Relaxed surfaces of Ga2Se3 (Cc)

Miller indices refer to the conventional cell with roughly a = 6.7 Å, b = 11.7 Å, c = 6.7 Å, beta = 108.1°. A slab's termination, or an adsorbate's site, needn't be the most stable one. Unless it was free, the lattice is the bulk crystal's, which may come from another functional.

A (010) slab (12 Ga and 18 Se atoms), relaxed in r2SCAN:
30
Lattice="6.6965 0 0 2.1499 6.3742 0 0 0 29.8269" pbc="T T F"
Se 1.042 0.956 6.882
Se 5.652 4.088 7.083
Ga 5.154 6.307 7.515
Se 2.138 4.12 8.912
Ga 0.124 0.243 8.966
Ga 4.457 3.385 9.005
Se 4.456 0.944 9.139
Ga 1.11 3.178 10.94
Se 1.182 0.844 10.981
Se 5.566 4.213 11.032
Se 2.21 4.217 12.88
Se 4.566 0.851 12.967
Ga 4.44 3.185 12.962
Se 1.065 0.921 14.837
Ga 3.408 0.202 14.9
Ga 7.831 3.389 14.927
Se 5.488 4.108 14.99
Se 4.484 1.03 16.946
Se 2.292 4.039 16.86
Ga 2.166 6.372 16.864
Se 1.143 1.026 18.795
Se 5.606 4.031 18.846
Ga 5.533 6.365 18.887
Se 2.183 4.131 20.688
Ga 6.731 0.198 20.822
Se 4.411 0.933 20.915
Ga 4.548 3.43 20.86
Ga 7.427 3.12 22.312
Se 1.228 0.901 22.744
Se 5.465 4.143 22.944

A (010) slab (12 Ga and 18 Se atoms), relaxed in r2SCAN:
30
Lattice="6.6965 0 0 2.1499 6.3742 0 0 0 31.6444" pbc="T T F"
Se 7.703 5.797 7.205
Se 1.933 1.975 7.811
Ga 6.458 1.309 8.129
Se 5.392 3.412 8.783
Ga 7.84 4.009 8.758
Se 4.221 0.671 10.895
Ga 4.279 3.016 10.903
Se 2.216 4.365 10.937
Se 0.885 0.932 12.79
Ga 3.175 0.053 12.883
Ga 7.714 3.4 12.87
Se 5.338 3.96 12.938
Ga 6.508 0 14.807
Se 2.146 4.048 14.821
Se 4.256 0.99 14.875
Ga 3.16 0 16.837
Se 0.908 0.99 16.769
Se 5.494 4.048 16.823
Se 1.989 3.96 18.707
Ga 6.523 0.053 18.762
Ga 4.365 3.4 18.774
Se 4.233 0.932 18.855
Se 0.873 0.671 20.749
Ga 7.627 3.016 20.742
Se 5.564 4.365 20.707
Se 2.044 3.412 22.861
Ga 4.492 4.009 22.886
Ga 3.11 1.309 23.516
Se 5.281 1.975 23.834
Se 4.355 5.797 24.44

A (100) slab (16 Ga and 24 Se atoms), relaxed in r2SCAN with the first 12 atoms held:
40
Lattice="6.6965 0 0 0 11.824 0 0 0 27.5158" pbc="T T F"
Ga 5.612 4.906 11.189
Ga 2.264 6.918 11.189
Se 5.656 0.925 13.344
Se 2.307 10.899 13.344
Se 2.239 3.035 13.452
Se 5.742 4.902 13.521
Se 2.394 6.922 13.521
Se 5.587 8.789 13.452
Ga 4.582 2.972 14.172
Ga 1.234 8.852 14.172
Ga 1.189 1.006 14.376
Ga 4.537 10.817 14.376
Se 0.626 0.979 7.006
Se 3.975 10.845 7.006
Ga 2.515 0.367 8.218
Ga 5.864 11.457 8.218
Se 3.408 1.096 10.239
Se 6.578 2.976 10.198
Se 3.35 4.978 10.204
Se 0.002 6.846 10.204
Se 3.229 8.848 10.198
Se 0.06 10.728 10.239
Ga 2.116 2.97 10.866
Ga 5.464 8.854 10.866
Se 4.431 2.675 16.656
Se 1.083 9.149 16.656
Se 1.363 0.906 16.761
Se 1.175 4.898 16.791
Se 4.523 6.926 16.791
Se 4.711 10.918 16.761
Ga 3.567 4.743 17.395
Ga 0.219 7.081 17.395
Ga 6.665 2.541 17.566
Ga 3.317 9.283 17.566
Ga 1.06 4.839 19.413
Ga 4.408 6.985 19.413
Se 6.688 2.852 19.922
Se 3.469 4.789 19.881
Se 0.121 7.035 19.881
Se 3.34 8.972 19.922

A (13-3) slab (24 Ga and 36 Se atoms), relaxed in r2SCAN with the first 20 atoms held:
60
Lattice="11.6948 0 0 3.871 11.1102 0 0 0 23.8358" pbc="T T F"
Se 7.462 2.057 10.854
Se 11.462 2.22 10.91
Ga 5.634 3.524 10.919
Ga 9.334 3.451 10.943
Se 7.472 7.578 10.878
Ga 13.401 9.101 10.904
Se 3.549 2.199 10.962
Se 11.412 7.642 11.039
Se 3.713 7.689 10.969
Ga 9.342 8.976 10.963
Se 1.668 4.786 12.821
Ga 7.597 6.31 12.846
Se 5.528 10.376 12.797
Ga 3.53 0.659 12.885
Ga 11.524 0.732 12.862
Se 9.604 4.897 12.912
Ga 3.538 6.184 12.906
Se 9.529 10.539 12.852
Se 13.311 10.517 12.904
Se 5.608 4.851 12.981
Se 7.355 8.544 5.984
Se 7.512 2.682 6.22
Se 11.08 7.552 6.834
Se 3.717 2.03 6.948
Se 3.701 7.62 6.916
Se 11.321 2.021 6.989
Ga 9.209 8.786 7.333
Ga 5.53 8.938 7.37
Ga 5.632 3.243 7.451
Ga 9.409 3.227 7.458
Se 13.265 4.899 8.744
Ga 3.388 6.351 8.909
Ga 11.472 6.409 8.891
Se 13.272 10.327 8.908
Ga 11.193 0.711 8.972
Ga 3.626 0.802 8.957
Se 5.582 5.05 9.021
Se 9.488 10.462 9.021
Se 9.333 5.01 9.051
Se 5.523 10.497 9.166
Se 11.48 7.52 14.701
Se 3.755 2.105 14.833
Ga 1.716 3.583 14.844
Se 3.793 7.736 14.817
Se 7.447 7.745 14.822
Ga 9.64 8.952 14.777
Se 7.396 2.319 14.911
Ga 13.301 9.002 14.895
Se 11.481 2.051 14.967
Ga 9.483 3.469 14.95
Ga 7.707 0.423 16.151
Ga 3.402 0.295 16.392
Ga 3.743 5.933 16.408
Ga 7.605 5.941 16.433
Se 9.632 4.927 16.845
Se 9.528 10.37 16.762
Se 13.505 10.428 16.786
Se 1.88 4.687 16.953
Se 5.664 10.402 17.44
Se 5.675 5.283 17.535

A (021) slab (12 Ga and 18 Se atoms), relaxed in r2SCAN with the first 10 atoms held:
30
Lattice="6.727 0 0 1.2233 8.6726 0 0 0 26.2766" pbc="T T F"
Se 5.398 7.958 11.295
Se 3.105 2.867 12.105
Ga 6.525 6.012 12.28
Se 2.159 6.605 12.703
Ga 4.44 1.017 13.021
Se 6.608 1.65 13.615
Ga 3.37 4.711 13.711
Se 5.538 5.348 14.3
Ga 2.092 8.355 14.42
Se 3.229 0.146 14.981
Se 0.867 3.378 6.986
Se 6.494 6.968 7.647
Ga 1.843 1.87 8.409
Se 4.282 1.998 8.404
Ga 1.005 5.171 8.579
Ga 6.713 8.654 9.251
Se 3.176 5.738 9.389
Se 0.958 0.5 10.012
Ga 4.292 3.807 10.059
Se 6.61 4.208 10.684
Se 2.043 3.992 15.69
Ga 3.095 1.982 16.541
Se 7.638 7.499 16.471
Se 5.444 2.601 17.027
Ga 2.246 5.618 17.514
Ga 0.206 0.82 17.608
Ga 5.734 4.598 18.348
Se 4.326 6.392 18.313
Se 2.185 1.299 18.645
Se 1.009 4.937 19.427
